Relaxed structures: Zn0.1875Cd0.8125Se/Cd0.8125Mg0.1875S0.5Se0.5 on InP(001)

Each layer is strained to the substrate's lattice, and an alloy is one quasirandom cell.

Bulk Cd0.8125Mg0.1875S0.5Se0.5, strained in its (001) plane (13 Cd, 3 Mg, 8 S and 8 Se atoms), relaxed in r2SCAN+rVV10:
32
Lattice="8.3226 0 0 0 8.3226 0 0 0 12.0861" pbc="T T T"
Cd 8.321 0.024 0.724
Cd 4.172 0.076 0.666
Cd 4.094 4.095 0.754
Mg 0.062 4.161 0.81
S 2.038 4.139 2.247
Se 6.269 4.146 2.247
Se 2.104 0.025 2.305
Se 6.227 0.027 2.316
Cd 2.064 2.161 3.849
Cd 2.117 6.166 3.786
Cd 6.258 2.112 3.92
Cd 6.198 6.225 3.858
S 4.14 2.111 5.316
S 4.138 6.21 5.333
S 0.022 2.158 5.37
Se 0.017 6.148 5.395
Cd 4.116 0.004 6.737
Cd 0.042 0.058 6.793
Cd 4.178 4.153 6.831
Mg 8.322 4.061 6.897
S 2.049 4.132 8.23
S 2.097 0.03 8.277
Se 6.222 0.069 8.332
S 6.284 4.062 8.275
Cd 2.065 6.233 9.662
Cd 6.267 6.154 9.726
Cd 2.121 2.094 9.763
Mg 6.184 2.158 9.823
S 4.193 2.116 11.237
Se 8.288 2.172 11.29
Se 0.029 6.176 11.332
Se 4.142 6.218 11.276

A superlattice of the two layers (40 Cd, 4 Mg, 12 S, 36 Se and 4 Zn atoms), relaxed in r2SCAN:
96
Lattice="8.3226 0 0 0 8.3226 0 0 0 36.7849" pbc="T T T"
Zn 0.023 0.047 0.77
Cd 0.005 4.11 0.772
Cd 4.158 4.164 0.799
Cd 4.151 8.319 0.774
Se 6.368 0.012 2.227
Se 1.964 0.014 2.26
Se 2.066 4.16 2.379
Se 6.258 4.159 2.366
Cd 6.319 2.042 3.914
Cd 2.005 2.051 3.932
Cd 1.994 6.284 3.913
Cd 6.329 6.29 3.896
Se 4.166 2.073 5.409
Se 4.166 6.258 5.386
Se 8.317 2.082 5.643
Se 8.317 6.25 5.638
Zn 8.318 0.003 6.982
Cd 4.16 4.173 6.986
Zn 8.317 4.168 6.987
Cd 4.16 8.319 6.997
Se 1.961 0.003 8.432
Se 6.355 0.003 8.434
Se 1.959 4.166 8.454
Se 6.358 4.166 8.456
Cd 2.004 2.069 10.054
Cd 6.313 2.07 10.053
Cd 2.004 6.26 10.055
Cd 6.312 6.259 10.054
Se 4.159 2.078 11.558
Se 4.159 6.251 11.559
Se 8.318 1.969 11.758
Se 8.318 6.36 11.755
Cd 4.166 0.003 13.182
Zn 8.309 0 13.223
Cd 4.161 4.163 13.154
Cd 8.321 4.166 13.203
Se 1.973 8.321 14.661
Se 6.342 8.321 14.69
Se 2.096 4.169 14.769
Se 6.225 4.168 14.773
Cd 2.038 2.049 16.312
Cd 6.285 2.063 16.335
Cd 2.052 6.28 16.328
Cd 6.271 6.264 16.35
Se 4.152 2.071 17.876
Se 4.152 6.259 17.907
Se 0.012 2.146 17.983
Se 0.011 6.182 17.983
Cd 0.005 0.001 19.503
Cd 4.162 0.02 19.502
Mg 0.07 4.165 19.549
Cd 4.103 4.15 19.494
S 2.039 4.154 20.99
Se 6.281 4.154 20.985
Se 2.084 0.01 21.106
Se 6.242 0.017 21.099
Cd 2.062 2.178 22.598
Cd 2.107 6.148 22.569
Cd 6.206 6.209 22.624
Cd 6.257 2.126 22.665
S 4.14 2.11 24.061
S 0.019 2.172 24.12
S 4.141 6.207 24.091
Se 0.011 6.156 24.168
Cd 4.116 0.006 25.487
Cd 0.036 0.074 25.548
Cd 4.173 4.147 25.579
Mg 8.313 4.071 25.641
S 2.096 0.025 27.027
S 2.039 4.128 26.962
S 6.283 4.066 27.009
Se 6.218 0.071 27.087
Cd 2.061 6.219 28.401
Cd 2.115 2.098 28.499
Mg 6.183 2.173 28.547
Cd 6.268 6.148 28.47
S 4.196 2.14 29.954
Se 8.279 2.178 30.014
Se 4.141 6.184 30.01
Se 0.03 6.145 30.073
Cd 4.176 0.076 31.42
Cd 8.317 0.016 31.506
Mg 0.081 4.137 31.644
Cd 4.104 4.08 31.608
Se 2.115 0.029 33.051
Se 6.214 0.026 33.072
S 2.037 4.115 33.099
Se 6.296 4.124 33.088
Cd 2.129 6.2 34.558
Cd 6.197 6.246 34.633
Cd 2.059 2.101 34.669
Cd 6.268 2.063 34.728
S 4.147 2.094 36.117
S 4.141 6.227 36.104
S 0.021 1.956 36.195
Se 0.025 6.351 36.154
